Relaxed structures from a DFT study of perovskite BaTiO3 with 1 Ge for Ti in 8 formula units; stress-free

They can include metastable forms, forms that only their symmetry keeps from distorting, and reference structures, such as a clean host or a free molecule. Many lattices were held, and may come from another functional. Learned potentials proposed many of the starting structures, and made any amorphous part.

A crystal, started in the perovskite structure (Ba8GeTi7O24), relaxed in PBEsol with the lattice free:
{"group": "R3m", "cell": {"a": 11.234, "c": 13.784}, "sites": [["Ba", "3a", 0, 0, 0.4979], ["Ba", "3a", 0, 0, 0.9999], ["Ba", "9b", 0.0007, 0.5003, 0.998], ["Ba", "9b", 0.1673, 0.3346, 0.8321], ["Ge", "3a", 0, 0, 0.2493], ["O", "9b", 0.0822, 0.1644, 0.1698], ["O", "9b", 0.0825, 0.1649, 0.6711], ["O", "9b", 0.1645, 0.0822, 0.3342], ["O", "9b", 0.1689, 0.0844, 0.838], ["O", "18c", 0.0017, 0.25, 0.5036], ["O", "18c", 0.0025, 0.2521, 0.0039], ["Ti", "3a", 0, 0, 0.7429], ["Ti", "9b", 0.0002, 0.5001, 0.2426], ["Ti", "9b", 0.0036, 0.5018, 0.7447]]}

A crystal, started in the perovskite structure (Ba8GeTi7O24), relaxed in r2SCAN+rVV10 with the lattice free:
{"group": "R3m", "cell": {"a": 11.271, "c": 13.835}, "sites": [["Ba", "3a", 0, 0, 0.0002], ["Ba", "3a", 0, 0, 0.4978], ["Ba", "9b", 0.001, 0.5005, 0.9979], ["Ba", "9b", 0.1675, 0.3349, 0.8322], ["Ge", "3a", 0, 0, 0.2491], ["O", "9b", 0.0819, 0.1638, 0.1701], ["O", "9b", 0.0823, 0.1645, 0.6712], ["O", "9b", 0.1641, 0.082, 0.334], ["O", "9b", 0.1694, 0.0847, 0.8382], ["O", "18c", 0.0021, 0.2502, 0.5037], ["O", "18c", 0.0032, 0.2524, 0.0042], ["Ti", "3a", 0, 0, 0.7424], ["Ti", "9b", 0.0004, 0.5002, 0.242], ["Ti", "9b", 0.0037, 0.5019, 0.7442]]}

A crystal, started in the perovskite structure (Ba8GeTi7O24), relaxed in LDA with the lattice free:
{"group": "R3m", "cell": {"a": 11.125, "c": 13.634}, "sites": [["Ba", "3a", 0, 0, 0.0001], ["Ba", "3a", 0, 0, 0.4987], ["Ba", "9b", 0.0006, 0.5003, 0.9989], ["Ba", "9b", 0.1671, 0.3342, 0.8327], ["Ge", "3a", 0, 0, 0.2501], ["O", "9b", 0.0822, 0.1645, 0.1692], ["O", "9b", 0.0828, 0.1656, 0.67], ["O", "9b", 0.1644, 0.0822, 0.3336], ["O", "9b", 0.1681, 0.0841, 0.8369], ["O", "18c", 0.0009, 0.2498, 0.5026], ["O", "18c", 0.0015, 0.2515, 0.0029], ["Ti", "3a", 0, 0, 0.745], ["Ti", "9b", 0.0029, 0.5014, 0.7467], ["Ti", "9b", 0.1667, 0.3334, 0.5784]]}
